Relaxed structures from a DFT study of a free-standing 1.01 nm diameter [100] nanowire of W (Im-3m); 16 atoms per repeat

They can include metastable forms, forms that only their symmetry keeps from distorting, and reference structures, such as a clean host or a free molecule. Many lattices were held, and may come from another functional.

A wire (16 W atoms), relaxed in PBEsol:
16
Lattice="3.1728 0 0 0 20.5 0 0 -10.25 17.7535" pbc="T F F"
W 1.586 4.016 5.601
W 0 6.234 5.601
W 0 1.966 5.717
W 1.586 8.284 5.717
W 1.586 1.85 7.768
W 0 4.021 7.773
W 1.586 6.229 7.773
W 0 8.4 7.768
W 0 1.85 9.986
W 1.586 4.021 9.981
W 0 6.229 9.981
W 1.586 8.4 9.986
W 1.586 1.966 12.036
W 0 8.284 12.036
W 0 4.016 12.152
W 1.586 6.234 12.152

A wire (16 W atoms), relaxed in r2SCAN:
16
Lattice="3.1728 0 0 0 20.5 0 0 -10.25 17.7535" pbc="T F F"
W 1.586 3.994 5.587
W 0 6.256 5.587
W 0 1.941 5.693
W 1.586 8.309 5.693
W 1.586 1.835 7.746
W 0 8.415 7.746
W 0 4.012 7.764
W 1.586 6.238 7.764
W 0 1.835 10.008
W 1.586 4.012 9.989
W 0 6.238 9.989
W 1.586 8.415 10.008
W 1.586 1.941 12.061
W 0 8.309 12.061
W 0 3.994 12.167
W 1.586 6.256 12.167
